Relaxed structures: BeLa2As2Te

In BeLa2As2Te, every La atom was replaced by Y, Ce or Pr. Each began in the structure of BeLa2As2Te, and the atoms and the lattice relaxed within its symmetry.

BeLa2As2Te (P-6m2), unstable to distortion according to a learned potential, relaxed in PBEsol:
{"group": "P-6m2", "cell": {"a": 4.595, "c": 10.753}, "sites": [["As", "2i", "2/3", "1/3", 0.3083], ["Be", "1f", "2/3", "1/3", 0.5], ["La", "2h", "1/3", "2/3", 0.1972], ["Te", "1a", 0, 0, 0]]}

BeY2As2Te (P-6m2), held on the lattice of BeLa2As2Te, relaxed in PBEsol:
{"group": "P-6m2", "cell": {"a": 4.596, "c": 10.753}, "sites": [["As", "2i", "2/3", "1/3", 0.3027], ["Be", "1f", "2/3", "1/3", 0.5], ["Te", "1a", 0, 0, 0], ["Y", "2h", "1/3", "2/3", 0.1955]]}
